Relaxed structures: amorphous Y0.6Al0.4O1.29N0.14 on 4H-SiC

The learned potential PET-MAD made the insulator by melting and quenching. DFT then relaxed each cell, the stacks only partly.

A periodic stack with two interfaces, and hydrogen caps where the channel is cut (Al17C120H24N8O63Si120Y25), relaxed in r2SCAN:
377
Lattice="9.2284 5.328 0 -9.2284 5.328 0 0 0 46.0945" pbc="T T T"
Si 3.076 5.329 0
Si -6.136 5.377 0.006
Si 0.003 10.622 0.044
Si -3.056 5.277 0.059
Si -0.009 5.288 0.11
Si -1.548 7.949 0.133
C 4.645 4.445 0.522
C 0.01 1.746 0.617
C -3.068 1.797 0.559
C 3.102 1.814 0.588
C -7.663 4.426 0.601
C -4.626 4.439 0.617
C 1.555 4.428 0.646
C 3.079 7.101 0.617
C -1.543 9.747 0.645
C -1.529 4.404 0.672
C -3.087 7.081 0.655
C 0.008 7.085 0.664
Si -3.074 1.781 2.476
Si 0.001 1.771 2.499
Si 3.082 1.788 2.492
Si -7.682 4.435 2.505
Si -4.618 4.436 2.509
Si -1.537 4.427 2.534
Si 1.544 4.433 2.519
Si 4.62 4.44 2.475
Si 7.684 4.442 2.526
Si -3.085 7.101 2.532
Si 0.007 7.1 2.539
Si 3.075 7.106 2.504
C -1.538 0.888 3.142
C 1.538 0.888 3.142
C -6.152 3.552 3.142
C -3.076 3.552 3.142
C 0 3.552 3.142
C 3.076 3.552 3.142
C 6.152 3.552 3.142
C -4.614 6.216 3.142
C -1.538 6.216 3.142
C 1.538 6.216 3.142
C 4.614 6.216 3.142
C 0 8.88 3.142
Si -1.538 0.888 5.036
Si 1.538 0.888 5.036
Si -6.152 3.552 5.036
Si -3.076 3.552 5.036
Si 0 3.552 5.036
Si 3.076 3.552 5.036
Si 6.152 3.552 5.036
Si -4.614 6.216 5.036
Si -1.538 6.216 5.036
Si 1.538 6.216 5.036
Si 4.614 6.216 5.036
Si 0 8.88 5.036
C -3.076 1.776 5.666
C 0 1.776 5.666
C 3.076 1.776 5.666
C -7.69 4.44 5.666
C -4.614 4.44 5.666
C -1.538 4.44 5.666
C 1.538 4.44 5.666
C 4.614 4.44 5.666
C 7.69 4.44 5.666
C -3.076 7.104 5.666
C 0 7.104 5.666
C 3.076 7.104 5.666
Si -3.076 1.776 7.554
Si 0 1.776 7.554
Si 3.076 1.776 7.554
Si -7.69 4.44 7.554
Si -4.614 4.44 7.554
Si -1.538 4.44 7.554
Si 1.538 4.44 7.554
Si 4.614 4.44 7.554
Si 7.69 4.44 7.554
Si -3.076 7.104 7.554
Si 0 7.104 7.554
Si 3.076 7.104 7.554
C 0 0 8.178
C -4.614 2.664 8.178
C -1.538 2.664 8.178
C 1.538 2.664 8.178
C 4.614 2.664 8.178
C -6.152 5.328 8.178
C -3.076 5.328 8.178
C 0 5.328 8.178
C 3.076 5.328 8.178
C 6.152 5.328 8.178
C -1.538 7.992 8.178
C 1.538 7.992 8.178
Si 0 0 10.071
Si -4.614 2.664 10.071
Si -1.538 2.664 10.071
Si 1.538 2.664 10.071
Si 4.614 2.664 10.071
Si -6.152 5.328 10.071
Si -3.076 5.328 10.071
Si 0 5.328 10.071
Si 3.076 5.328 10.071
Si 6.152 5.328 10.071
Si -1.538 7.992 10.071
Si 1.538 7.992 10.071
C -3.076 1.776 10.702
C 0 1.776 10.702
C 3.076 1.776 10.702
C -7.69 4.44 10.702
C -4.614 4.44 10.702
C -1.538 4.44 10.702
C 1.538 4.44 10.702
C 4.614 4.44 10.702
C 7.69 4.44 10.702
C -3.076 7.104 10.702
C 0 7.104 10.702
C 3.076 7.104 10.702
H -3.076 1.776 11.772
H 0 1.776 11.772
H 3.076 1.776 11.772
H -7.69 4.44 11.772
H -4.614 4.44 11.772
H -1.538 4.44 11.772
H 1.538 4.44 11.772
H 4.614 4.44 11.772
H 7.69 4.44 11.772
H -3.076 7.104 11.772
H 0 7.104 11.772
H 3.076 7.104 11.772
H -3.076 1.776 15.632
H 0 1.776 15.632
H 3.076 1.776 15.632
H -7.69 4.44 15.632
H -4.614 4.44 15.632
H -1.538 4.44 15.632
H 1.538 4.44 15.632
H 4.614 4.44 15.632
H 7.69 4.44 15.632
H -3.076 7.104 15.632
H 0 7.104 15.632
H 3.076 7.104 15.632
C -3.076 1.776 16.702
C 0 1.776 16.702
C 3.076 1.776 16.702
C -7.69 4.44 16.702
C -4.614 4.44 16.702
C -1.538 4.44 16.702
C 1.538 4.44 16.702
C 4.614 4.44 16.702
C 7.69 4.44 16.702
C -3.076 7.104 16.702
C 0 7.104 16.702
C 3.076 7.104 16.702
Si 0 0 17.333
Si -4.614 2.664 17.333
Si -1.538 2.664 17.333
Si 1.538 2.664 17.333
Si 4.614 2.664 17.333
Si -6.152 5.328 17.333
Si -3.076 5.328 17.333
Si 0 5.328 17.333
Si 3.076 5.328 17.333
Si 6.152 5.328 17.333
Si -1.538 7.992 17.333
Si 1.538 7.992 17.333
C 0 0 19.227
C -4.614 2.664 19.227
C -1.538 2.664 19.227
C 1.538 2.664 19.227
C 4.614 2.664 19.227
C -6.152 5.328 19.227
C -3.076 5.328 19.227
C 0 5.328 19.227
C 3.076 5.328 19.227
C 6.152 5.328 19.227
C -1.538 7.992 19.227
C 1.538 7.992 19.227
Si -3.076 1.776 19.85
Si 0 1.776 19.85
Si 3.076 1.776 19.85
Si -7.69 4.44 19.85
Si -4.614 4.44 19.85
Si -1.538 4.44 19.85
Si 1.538 4.44 19.85
Si 4.614 4.44 19.85
Si 7.69 4.44 19.85
Si -3.076 7.104 19.85
Si 0 7.104 19.85
Si 3.076 7.104 19.85
C -3.076 1.776 21.738
C 0 1.776 21.738
C 3.076 1.776 21.738
C -7.69 4.44 21.738
C -4.614 4.44 21.738
C -1.538 4.44 21.738
C 1.538 4.44 21.738
C 4.614 4.44 21.738
C 7.69 4.44 21.738
C -3.076 7.104 21.738
C 0 7.104 21.738
C 3.076 7.104 21.738
Si -1.538 0.888 22.369
Si 1.538 0.888 22.369
Si -6.152 3.552 22.369
Si -3.076 3.552 22.369
Si 0 3.552 22.369
Si 3.076 3.552 22.369
Si 6.152 3.552 22.369
Si -4.614 6.216 22.369
Si -1.538 6.216 22.369
Si 1.538 6.216 22.369
Si 4.614 6.216 22.369
Si 0 8.88 22.369
C -1.538 0.888 24.262
C 1.538 0.888 24.262
C -6.152 3.552 24.262
C -3.076 3.552 24.262
C 0 3.552 24.262
C 3.076 3.552 24.262
C 6.152 3.552 24.262
C -4.614 6.216 24.262
C -1.538 6.216 24.262
C 1.538 6.216 24.262
C 4.614 6.216 24.262
C 0 8.88 24.262
Si 3.081 1.783 24.846
Si -4.605 4.437 24.839
Si -0.012 1.783 24.897
Si -1.527 4.445 24.931
Si 1.533 4.443 24.928
Si 4.613 4.446 24.887
Si 7.683 4.436 24.922
Si -3.069 7.103 24.926
Si -0.002 7.1 24.93
Si 3.069 7.092 24.886
Si 6.153 7.1 24.881
Si 1.524 9.771 24.851
C -3.082 1.781 26.749
C -4.605 4.43 26.741
C 4.596 4.455 26.748
C -0.022 1.785 26.782
C 3.091 1.785 26.776
C -1.518 4.446 26.831
C 1.54 4.433 26.837
C 7.665 4.432 26.827
C -7.728 4.477 26.765
C -3.086 7.095 26.839
C -0.003 7.118 26.825
C 3.054 7.102 26.752
Si -6.147 5.317 27.019
Si 4.591 7.97 27.297
Si 1.52 2.64 27.399
Si -1.555 2.66 27.43
Si 4.625 2.715 27.397
Si 6.109 5.34 27.411
Si 9.17 5.36 27.442
Si 1.54 8.03 27.435
Si -3.061 5.304 27.505
Si 3.085 5.338 27.472
Si 0.016 5.352 27.537
Si -1.544 7.976 27.502
O 1.625 2.462 29.016
O 4.572 2.884 29.034
O 5.952 5.367 29.033
O 4.579 8.002 28.963
O -0.087 0.087 29.064
O -1.734 2.555 29.08
O -1.578 7.881 29.149
N 1.709 8.217 29.097
N -3.151 5.112 29.174
O 0.145 5.397 29.168
N 3.185 5.434 29.205
Al 3.095 7.235 29.728
Al -3.168 3.403 29.765
Al 4.594 4.421 30.109
Y 1.538 4.16 30.388
Y -7.511 5.901 30.428
Y -3.44 6.927 30.376
Y 0.141 7.941 30.578
Y 7.426 5.882 30.688
O -5.43 5.805 31.053
O 6.12 4.129 31.159
O -3.347 2.503 31.264
O 2.92 7.591 31.438
O 0.12 9.967 31.535
O 1.29 2.242 31.682
N 3.505 4.062 31.667
Al 4.404 7.917 32.25
O -3.112 6.345 32.433
O 0.221 6.916 32.553
Al 2.639 2.807 32.701
Al -4.739 5.655 32.688
O 7.233 6.039 32.981
O -4.549 4.008 33.244
Y 5.328 4.654 33.216
O 4.439 6.712 33.555
O -5.616 6.906 33.552
Y -0.301 10.039 33.649
Y -1.426 6.413 33.825
O -1.35 4.162 34.073
Y 2.001 7.111 34.109
Y -2.806 2.588 34.229
O 1.928 3.467 34.17
O -1.868 8.694 34.276
O 1.551 9.148 34.449
O 4.834 4.201 35.386
Y 0.341 4.043 35.463
O 0.121 6.199 35.488
Y 3.43 2.483 35.614
O 7.273 6.314 35.876
O 2.643 7.199 36.241
O -3.161 3.409 36.32
Y 6.949 4.141 36.332
O -5.651 5.782 36.416
Y 2.169 9.315 36.631
N 2.201 3.79 36.936
O -0.101 9.049 36.924
Al -2.12 2.24 37.124
Y 3.647 5.435 37.193
O -2.497 7.01 37.349
O -0.591 3.085 37.483
Y -3.984 5.043 37.572
Y -0.232 7.021 37.687
O 5.356 4.049 38.046
Al 1.009 3.582 38.255
O -5.671 3.966 38.455
O -2.822 1.719 38.648
Al -3.308 7.834 38.705
O 0.605 5.227 38.83
O 3.719 6.111 39.325
O -4.415 6.656 39.415
O 1.108 2.38 39.509
O 0.609 7.979 39.735
O -2.08 8.543 39.692
O -2.867 4.36 39.813
Y -1.181 2.607 40.049
Y -4.667 2.807 40.013
Y 5.975 5.208 39.956
O 8.277 5.546 40.396
Y -6.707 6.293 40.362
Y 1.736 6.189 40.465
Al -0.593 9.073 40.464
Al -3.658 5.643 40.803
O -5.137 4.705 41.249
O 6.186 6.943 41.474
O 4.958 4.42 41.779
O 3.2 7.343 41.798
O 3.194 2.195 42.027
O -0.38 2.753 42.018
N -3.181 6.864 42.031
O -7.689 5.566 42.24
O -0.626 9.053 42.206
O 1.042 5.194 42.296
Al 4.78 2.809 42.365
Y -1.038 0.795 42.728
Y -6.207 3.844 42.99
Y 4.75 6.215 43.028
Al 2.268 1.449 43.344
Al 0.106 3.651 43.459
Al 1.455 6.061 43.736
Al -2.833 6.797 43.752
Al -0.174 8.714 43.789
N 1.462 2.699 44.324
O -4.287 7.893 44.322
N 1.369 7.855 44.293
O -1.3 2.731 44.404
O 2.99 5.459 44.434
O 6.341 5.464 44.37
O 4.444 8.053 44.399
O 0.062 5.218 44.546
O -2.969 5.298 44.547
O -6.165 5.547 44.451
O -1.543 7.832 44.538
O -0.074 10.357 44.506
Si -4.631 2.681 46.035
Si -1.498 2.66 46.024
Si 1.533 2.663 46.015
Si 6.207 5.358 46.004
Si -4.57 7.99 46.007
Si 1.538 7.963 46.058

A periodic stack with two interfaces, and hydrogen caps where the channel is cut (Al17C120H24N8O63Si120Y25), relaxed in r2SCAN:
377
Lattice="9.2284 5.328 0 -9.2284 5.328 0 0 0 44.9256" pbc="T T T"
Si -4.617 2.668 0.023
Si 3.087 5.33 0.002
Si 6.174 5.329 -0.002
Si -1.521 2.661 0.053
Si -9.152 5.308 0.067
Si 1.583 7.984 0.147
C -3.071 7.102 0.547
C -3.068 1.78 0.635
C 0.015 1.776 0.644
C -4.594 4.435 0.613
C 1.545 4.432 0.589
C 4.632 4.443 0.635
C -1.516 4.453 0.57
C -6.124 7.094 0.589
C 0.014 7.087 0.626
C -1.517 9.75 0.593
C -7.638 4.426 0.702
C 3.112 7.089 0.673
Si 0.002 1.778 2.521
Si -7.677 4.439 2.548
Si -4.611 4.44 2.504
Si -1.532 4.447 2.491
Si 1.535 4.439 2.496
Si 4.618 4.438 2.514
Si -6.144 7.101 2.496
Si -3.076 7.105 2.476
Si -0.004 7.097 2.514
Si 3.088 7.1 2.54
Si 6.152 7.103 2.522
Si -1.538 9.759 2.496
C -1.538 0.888 3.142
C 1.538 0.888 3.142
C -6.152 3.552 3.142
C -3.076 3.552 3.142
C 0 3.552 3.142
C 3.076 3.552 3.142
C 6.152 3.552 3.142
C -4.614 6.216 3.142
C -1.538 6.216 3.142
C 1.538 6.216 3.142
C 4.614 6.216 3.142
C 0 8.88 3.142
Si -1.538 0.888 5.036
Si 1.538 0.888 5.036
Si -6.152 3.552 5.036
Si -3.076 3.552 5.036
Si 0 3.552 5.036
Si 3.076 3.552 5.036
Si 6.152 3.552 5.036
Si -4.614 6.216 5.036
Si -1.538 6.216 5.036
Si 1.538 6.216 5.036
Si 4.614 6.216 5.036
Si 0 8.88 5.036
C -3.076 1.776 5.666
C 0 1.776 5.666
C 3.076 1.776 5.666
C -7.69 4.44 5.666
C -4.614 4.44 5.666
C -1.538 4.44 5.666
C 1.538 4.44 5.666
C 4.614 4.44 5.666
C 7.69 4.44 5.666
C -3.076 7.104 5.666
C 0 7.104 5.666
C 3.076 7.104 5.666
Si -3.076 1.776 7.554
Si 0 1.776 7.554
Si 3.076 1.776 7.554
Si -7.69 4.44 7.554
Si -4.614 4.44 7.554
Si -1.538 4.44 7.554
Si 1.538 4.44 7.554
Si 4.614 4.44 7.554
Si 7.69 4.44 7.554
Si -3.076 7.104 7.554
Si 0 7.104 7.554
Si 3.076 7.104 7.554
C 0 0 8.178
C -4.614 2.664 8.178
C -1.538 2.664 8.178
C 1.538 2.664 8.178
C 4.614 2.664 8.178
C -6.152 5.328 8.178
C -3.076 5.328 8.178
C 0 5.328 8.178
C 3.076 5.328 8.178
C 6.152 5.328 8.178
C -1.538 7.992 8.178
C 1.538 7.992 8.178
Si 0 0 10.071
Si -4.614 2.664 10.071
Si -1.538 2.664 10.071
Si 1.538 2.664 10.071
Si 4.614 2.664 10.071
Si -6.152 5.328 10.071
Si -3.076 5.328 10.071
Si 0 5.328 10.071
Si 3.076 5.328 10.071
Si 6.152 5.328 10.071
Si -1.538 7.992 10.071
Si 1.538 7.992 10.071
C -3.076 1.776 10.702
C 0 1.776 10.702
C 3.076 1.776 10.702
C -7.69 4.44 10.702
C -4.614 4.44 10.702
C -1.538 4.44 10.702
C 1.538 4.44 10.702
C 4.614 4.44 10.702
C 7.69 4.44 10.702
C -3.076 7.104 10.702
C 0 7.104 10.702
C 3.076 7.104 10.702
H -3.076 1.776 11.772
H 0 1.776 11.772
H 3.076 1.776 11.772
H -7.69 4.44 11.772
H -4.614 4.44 11.772
H -1.538 4.44 11.772
H 1.538 4.44 11.772
H 4.614 4.44 11.772
H 7.69 4.44 11.772
H -3.076 7.104 11.772
H 0 7.104 11.772
H 3.076 7.104 11.772
H -3.076 1.776 15.632
H 0 1.776 15.632
H 3.076 1.776 15.632
H -7.69 4.44 15.632
H -4.614 4.44 15.632
H -1.538 4.44 15.632
H 1.538 4.44 15.632
H 4.614 4.44 15.632
H 7.69 4.44 15.632
H -3.076 7.104 15.632
H 0 7.104 15.632
H 3.076 7.104 15.632
C -3.076 1.776 16.702
C 0 1.776 16.702
C 3.076 1.776 16.702
C -7.69 4.44 16.702
C -4.614 4.44 16.702
C -1.538 4.44 16.702
C 1.538 4.44 16.702
C 4.614 4.44 16.702
C 7.69 4.44 16.702
C -3.076 7.104 16.702
C 0 7.104 16.702
C 3.076 7.104 16.702
Si 0 0 17.333
Si -4.614 2.664 17.333
Si -1.538 2.664 17.333
Si 1.538 2.664 17.333
Si 4.614 2.664 17.333
Si -6.152 5.328 17.333
Si -3.076 5.328 17.333
Si 0 5.328 17.333
Si 3.076 5.328 17.333
Si 6.152 5.328 17.333
Si -1.538 7.992 17.333
Si 1.538 7.992 17.333
C 0 0 19.227
C -4.614 2.664 19.227
C -1.538 2.664 19.227
C 1.538 2.664 19.227
C 4.614 2.664 19.227
C -6.152 5.328 19.227
C -3.076 5.328 19.227
C 0 5.328 19.227
C 3.076 5.328 19.227
C 6.152 5.328 19.227
C -1.538 7.992 19.227
C 1.538 7.992 19.227
Si -3.076 1.776 19.85
Si 0 1.776 19.85
Si 3.076 1.776 19.85
Si -7.69 4.44 19.85
Si -4.614 4.44 19.85
Si -1.538 4.44 19.85
Si 1.538 4.44 19.85
Si 4.614 4.44 19.85
Si 7.69 4.44 19.85
Si -3.076 7.104 19.85
Si 0 7.104 19.85
Si 3.076 7.104 19.85
C -3.076 1.776 21.738
C 0 1.776 21.738
C 3.076 1.776 21.738
C -7.69 4.44 21.738
C -4.614 4.44 21.738
C -1.538 4.44 21.738
C 1.538 4.44 21.738
C 4.614 4.44 21.738
C 7.69 4.44 21.738
C -3.076 7.104 21.738
C 0 7.104 21.738
C 3.076 7.104 21.738
Si -1.538 0.888 22.368
Si 1.538 0.888 22.368
Si -6.152 3.552 22.368
Si -3.076 3.552 22.368
Si 0 3.552 22.368
Si 3.076 3.552 22.368
Si 6.152 3.552 22.368
Si -4.614 6.216 22.368
Si -1.538 6.216 22.368
Si 1.538 6.216 22.368
Si 4.614 6.216 22.368
Si 0 8.88 22.368
C -1.538 0.888 24.262
C 1.538 0.888 24.262
C -6.152 3.552 24.262
C -3.076 3.552 24.262
C 0 3.552 24.262
C 3.076 3.552 24.262
C 6.152 3.552 24.262
C -4.614 6.216 24.262
C -1.538 6.216 24.262
C 1.538 6.216 24.262
C 4.614 6.216 24.262
C 0 8.88 24.262
Si 0.002 1.774 24.908
Si 3.065 1.777 24.884
Si -4.618 4.441 24.88
Si -1.554 4.441 24.889
Si 1.544 4.44 24.888
Si 4.613 4.447 24.897
Si 7.69 4.442 24.924
Si -3.075 7.102 24.868
Si -0.007 7.107 24.893
Si 3.075 7.104 24.882
Si 6.15 7.097 24.916
Si 1.529 9.763 24.89
C -3.097 7.112 26.734
C 3.067 7.115 26.746
C -0.01 1.779 26.806
C 3.045 1.78 26.777
C -1.593 4.445 26.777
C -4.643 4.452 26.766
C 1.541 4.457 26.784
C 4.598 4.452 26.796
C -0.038 7.108 26.787
C 6.132 7.094 26.836
C 1.501 9.755 26.765
C 7.676 4.445 26.869
Si 4.596 2.661 27.323
Si -6.204 5.313 27.343
Si -0.031 5.32 27.319
Si -4.639 2.685 27.38
Si -1.565 2.663 27.429
Si 1.526 2.691 27.445
Si -3.138 5.36 27.402
Si 3.076 5.371 27.399
Si -1.583 7.976 27.41
Si 1.52 7.976 27.446
Si -9.221 5.33 27.452
Si 6.124 5.321 27.517
O -4.777 2.761 29.018
O -0.045 5.17 28.955
O -6.322 5.332 28.992
O -3.348 5.55 29.047
O -4.565 7.953 28.959
O -1.462 2.741 29.05
O 6.086 5.256 29.146
O -9.047 5.387 29.118
O 3.178 5.495 29.089
O -1.719 7.832 29.085
N 1.561 7.838 29.117
N 1.511 2.752 29.223
Al -0.111 3.573 29.739
Al 3.09 7.185 29.822
Al -3.213 7.247 29.935
Al 1.867 1.086 29.96
Y 0.033 6.942 30.326
Y 3.348 3.698 30.466
Y -4.856 4.597 30.544
Al -0.212 10.259 30.788
Al 6.075 4.959 30.853
O -5.857 6.742 31.056
O -3.585 8.581 31.213
O -0.511 4.195 31.332
O -2.681 6.176 31.384
O 3.536 7.997 31.353
O 0.925 0.76 31.463
O 7.554 5.423 31.589
O 0.121 8.758 31.578
O 1.535 6.288 31.732
O -3.384 3.49 31.843
Al -2.089 4.597 31.908
O 4.802 5.691 31.852
O 2.347 3.721 32.396
Al 4.963 7.397 32.512
Y 1.872 8.238 32.858
Y 2.309 1.531 33.004
Y 0.63 4.926 33.201
O -5.976 4.849 33.26
Y -3.27 7.277 33.315
O -1.732 4.843 33.641
O -2.783 1.758 33.721
Y 3.765 4.858 33.788
Y 8.077 5.598 33.761
O 3.852 7.317 33.968
O 4.02 2.654 34.072
Al -1.853 3.15 34.356
N 0.741 6.912 34.409
N -0.108 2.595 34.466
N -1.915 8.611 34.482
O 0.689 9.848 34.556
Al -0.187 8.317 35.033
Y -5.1 4.184 35.129
O -3.89 6.082 35.15
O 1.984 4.534 35.173
O 5.009 4.775 35.612
O -2.921 3.522 35.724
Al 0.656 3.508 35.894
Al 6.582 4 36.001
O 7.576 5.502 36.228
Y 3.919 2.289 36.302
Y -2.187 5.733 36.329
Y 1.699 6.505 36.306
Y 5.515 6.779 36.374
Y -8.368 5.421 36.652
O 1.457 2.239 36.849
O -6.04 5.41 36.807
O 3.616 7.876 36.774
O 0.225 8.204 36.824
N -0.027 4.835 37.208
O -3.058 8.026 37.169
O 3.545 3.632 37.977
O -2.939 4.843 38.206
O 5.673 6.116 38.5
Y -5.163 4.282 38.637
O 0.303 10.43 38.616
Y 1.557 3.475 38.702
Al -1.234 4.777 38.806
Y -0.216 8.32 39.143
Y 5.321 3.638 39.216
Y -1.352 1.074 39.348
O -0.653 3.297 39.532
O -1.106 6.186 39.873
O 3.633 7.814 39.883
Al 4.838 6.582 40.007
O -1.85 9.416 39.99
O -5.974 5.127 40.42
O -4.19 7.386 40.607
O 1.933 2.997 40.669
O 4.477 5.033 40.801
O -3.048 1.953 40.891
O 0.736 8.072 41.095
O -0.403 1.115 41.163
Y -2.542 6.558 41.649
Y 0.062 3.1 41.822
Y -6.076 6.921 41.767
Y 2.892 8.804 41.813
Y -1.184 9.966 42.117
Al 4.544 4.627 42.533
Al -3.093 1.887 42.625
Al 0.294 7.182 42.592
O 0.083 5.447 43.144
N -1.354 7.868 43.092
O 4.577 2.897 43.2
O -3.118 5.292 43.208
N 6.11 5.427 43.174
O -4.576 2.641 43.263
O -1.636 2.638 43.313
O 1.571 2.571 43.286
O -6.116 5.225 43.263
O 3.162 5.329 43.304
O -8.944 5.246 43.418
O 1.653 7.875 43.441
Si -3.079 5.313 44.837
Si -1.509 7.963 44.83
Si 1.559 2.637 44.91
Si 4.622 2.693 44.889
Si -6.134 5.301 44.903
Si 0.032 5.328 44.855
